Relaxed surfaces of KNaTc2O6 (Fm-3m)

Miller indices refer to the conventional cell with roughly a = 7.7 Å. A slab's termination, or an adsorbate's site, needn't be the most stable one. Unless it was free, the lattice is the bulk crystal's, which may come from another functional.

A (311) slab (5 K, 5 Na, 30 O and 10 Tc atoms, net moment 2.1 μB), relaxed in r2SCAN with the first 16 atoms held:
50
Lattice="5.446 0 0 -2.723 9.0312 0 0 0 27.1709" pbc="T T F"
Tc 0 1.642 11.844
O 1.362 2.874 12.424
O 4.085 2.874 12.424
O 0 7.389 12.424
Na 2.723 7.389 12.424
Tc 2.723 4.105 13.005
O 0 0.821 13.585
K 2.723 0.821 13.585
O -1.362 5.337 13.585
O 1.362 5.337 13.585
Tc 0 6.568 14.166
Na 0 3.284 14.747
O 2.723 3.284 14.747
O -1.362 7.8 14.747
O 1.362 7.8 14.747
Tc 0 0 15.327
O -0.002 2.426 7.094
Tc 0.002 3.495 8.423
K 0 0.07 8.591
O 1.432 4.57 8.652
O 4.022 4.576 8.653
O 2.723 0.099 9.021
Tc 2.725 5.768 9.573
O -0.002 2.489 9.965
O -1.366 7.022 10.01
O 1.368 7.022 10.006
Na 2.724 2.351 10.369
Tc 0.001 8.271 10.569
O 1.361 0.416 11.232
O 4.088 0.415 11.231
O 2.724 4.854 11.171
K 0.001 4.986 11.293
K 2.736 5.741 15.842
O 4.141 1.298 15.949
O 1.439 1.151 15.973
O 0.076 5.766 15.984
Tc 2.734 2.431 16.524
Na 0.047 8.279 16.819
O 1.237 3.596 17.033
O 3.989 3.849 17.044
O 2.524 8.241 17.182
Tc 0.038 4.861 17.685
O 2.766 1.799 18.221
O -0.961 6.631 18.241
O 1.668 5.842 18.435
K 0.01 1.586 18.57
Tc 2.823 7.241 18.695
Na 2.81 3.913 19.177
O -0.271 4.235 19.301
O 2.748 8.204 20.102

A (311) slab (5 K, 5 Na, 30 O and 10 Tc atoms), relaxed in r2SCAN with the first 20 atoms held:
50
Lattice="5.446 0 0 -2.723 9.0312 0 0 0 26.5904" pbc="T T F"
O 1.362 2.874 11.263
O 4.085 2.874 11.263
O 0 7.389 11.263
Na 2.723 7.389 11.263
Tc 2.723 4.105 11.844
O 0 0.821 12.424
K 2.723 0.821 12.424
O -1.362 5.337 12.424
O 1.362 5.337 12.424
Tc 0 6.568 13.005
Na 0 3.284 13.585
O 2.723 3.284 13.585
O -1.362 7.8 13.585
O 1.362 7.8 13.585
Tc 0 0 14.166
O 1.362 1.232 14.747
O 4.085 1.232 14.747
O 0 5.747 14.747
K 2.723 5.747 14.747
Tc 2.723 2.463 15.327
K 0 0.169 7.534
O -1.436 4.968 7.524
O 1.436 4.968 7.524
O 2.723 0.208 7.946
Tc 2.723 5.702 8.381
O -1.411 7.1 8.93
O 1.411 7.1 8.93
O 0 2.348 9.025
Na 2.723 2.361 9.068
Tc 0 8.286 9.458
K 0 4.902 9.928
O 2.723 4.892 10.002
O 1.354 0.404 10.174
O 4.092 0.404 10.174
Tc 0 1.647 10.662
Na 0 8.094 15.567
O 1.357 3.693 15.967
O 4.089 3.693 15.967
O 2.723 8.268 16.001
Tc 0 4.898 16.624
O -1.369 6.159 17.129
O 1.369 6.159 17.129
K 0 1.7 17.21
O 2.723 1.663 17.263
Tc 2.723 7.391 17.604
Na 2.723 4.075 17.956
O 0 4.134 18.21
Tc 2.723 0.166 18.357
O -1.521 8.383 18.845
O 1.521 8.383 18.845

A (211) slab (7 K, 7 Na, 42 O and 14 Tc atoms), relaxed in r2SCAN:
70
Lattice="5.446 0 0 0 13.3399 0 0 0 26.5649" pbc="T T F"
O 3.097 9.602 7.124
O 2.615 2.667 7.154
K 2.587 0.088 8.015
O 0.422 6.379 8.635
O 5.211 13.206 8.592
Tc 2.687 3.369 8.711
Na 2.727 6.663 8.716
Tc 2.695 10.095 8.697
O 1.215 11.109 8.919
O 3.902 4.677 9.129
O 1.101 3.909 9.437
O 3.924 11.082 9.605
O 2.59 8.667 9.86
O 3.109 2.127 10.008
K 5.43 8.859 10.038
Tc 5.436 5.56 10.118
Tc 0.001 12.333 10.087
Na 5.431 2.14 10.456
O 1.437 0.065 10.695
O 4.148 6.73 10.794
O 1.402 6.489 11.026
O 4.173 13.284 11.057
O 0.272 11.134 11.565
Tc 2.764 1.109 11.726
O 5.288 4.44 11.658
Tc 2.743 7.75 11.715
K 2.719 4.42 11.784
Na 2.776 11.225 11.869
O 4.049 9.01 12.332
O 1.38 2.266 12.409
O 1.341 8.794 12.485
O 4.096 2.168 12.616
Tc 0.025 10.002 13.212
Tc 0.024 3.336 13.337
Na 0.041 6.669 13.277
O 2.995 6.669 13.276
K 0.056 13.338 13.273
O 2.609 13.338 13.274
O 4.096 11.167 13.931
O 1.337 4.546 14.066
O 1.38 11.073 14.142
O 4.045 4.324 14.217
Na 2.776 2.114 14.679
Tc 2.742 5.588 14.835
K 2.719 8.918 14.767
Tc 2.765 12.228 14.823
O 5.289 8.897 14.892
O 0.271 2.203 14.983
O 4.178 0.051 15.49
O 1.405 6.85 15.529
O 4.151 6.605 15.754
O 1.442 13.277 15.853
Na 5.43 11.199 16.094
Tc 5.435 7.778 16.433
Tc 0.004 1.003 16.461
K 5.429 4.478 16.511
O 3.108 11.21 16.54
O 2.588 4.669 16.69
O 3.925 2.255 16.945
O 1.096 9.431 17.119
O 3.897 8.659 17.416
O 1.215 2.228 17.627
Na 2.724 6.675 17.831
Tc 2.686 9.97 17.839
Tc 2.696 3.241 17.852
O 0.418 6.96 17.917
O 5.211 0.129 17.955
K 2.587 13.251 18.535
O 3.096 3.731 19.427
O 2.621 10.672 19.396

A (100) slab (3 K, 3 Na, 18 O and 6 Tc atoms), relaxed in r2SCAN with the first 10 atoms held:
30
Lattice="5.446 0 0 0 5.446 0 0 0 25.1873" pbc="T T F"
Tc 2.723 0 11.631
O 1.362 1.362 11.631
O 4.085 1.362 11.631
Tc 0 2.723 11.631
O 1.362 4.085 11.631
O 4.085 4.085 11.631
Na 0 0 13.556
O 2.723 0 13.556
O 0 2.723 13.556
K 2.723 2.723 13.556
O 1.367 1.367 7.636
O 4.079 1.367 7.636
O 1.367 4.079 7.636
O 4.079 4.079 7.636
Tc 2.723 0 7.78
Tc 0 2.723 7.78
K 0 0 9.647
Na 2.723 2.723 9.648
O 2.723 0 9.652
O 0 2.723 9.652
Tc 2.723 0 15.503
O 1.357 1.357 15.465
O 4.089 1.357 15.465
Tc 0 2.723 15.503
O 1.357 4.089 15.465
O 4.089 4.089 15.465
Na 2.723 2.723 17.06
O 2.723 0 17.316
O 0 2.723 17.315
K 0 0 17.579

A (110) slab (4 K, 4 Na, 24 O and 8 Tc atoms, net moment 0.2 μB), relaxed in r2SCAN:
40
Lattice="5.446 0 0 0 7.7018 0 0 0 26.452" pbc="T T F"
O 2.16 1.77 7.705
O 2.168 5.946 7.706
K 0.008 0 8.537
Tc 2.639 1.915 9.335
O 2.55 3.853 9.259
Tc 2.641 5.79 9.341
Na 0.127 3.853 9.436
O 2.773 0.008 9.526
O 4.368 2.026 9.978
O 4.374 5.685 9.978
O 1.442 1.925 10.699
O 1.443 5.787 10.701
O 5.316 0.008 11.794
O 5.192 3.851 11.849
Tc 5.257 1.919 11.884
Tc 5.257 5.791 11.879
Na 2.43 0.006 12.025
K 2.497 3.854 12.013
O 3.686 1.825 12.996
O 3.684 5.884 12.999
O 0.961 2.034 13.453
O 0.963 5.676 13.456
K 5.22 0.003 14.439
Na 5.153 3.856 14.427
O 2.469 0 14.603
Tc 2.534 1.94 14.573
Tc 2.534 5.77 14.568
O 2.593 3.859 14.658
O 4.166 1.936 15.751
O 4.165 5.776 15.753
O 1.651 1.834 16.474
O 1.645 5.877 16.474
O 0.05 3.859 16.926
Na 2.85 0.002 17.016
Tc 5.364 1.939 17.111
Tc 5.362 5.766 17.117
O 5.273 0.002 17.193
K 2.731 3.851 17.915
O 4.891 2.095 18.746
O 4.883 5.621 18.747
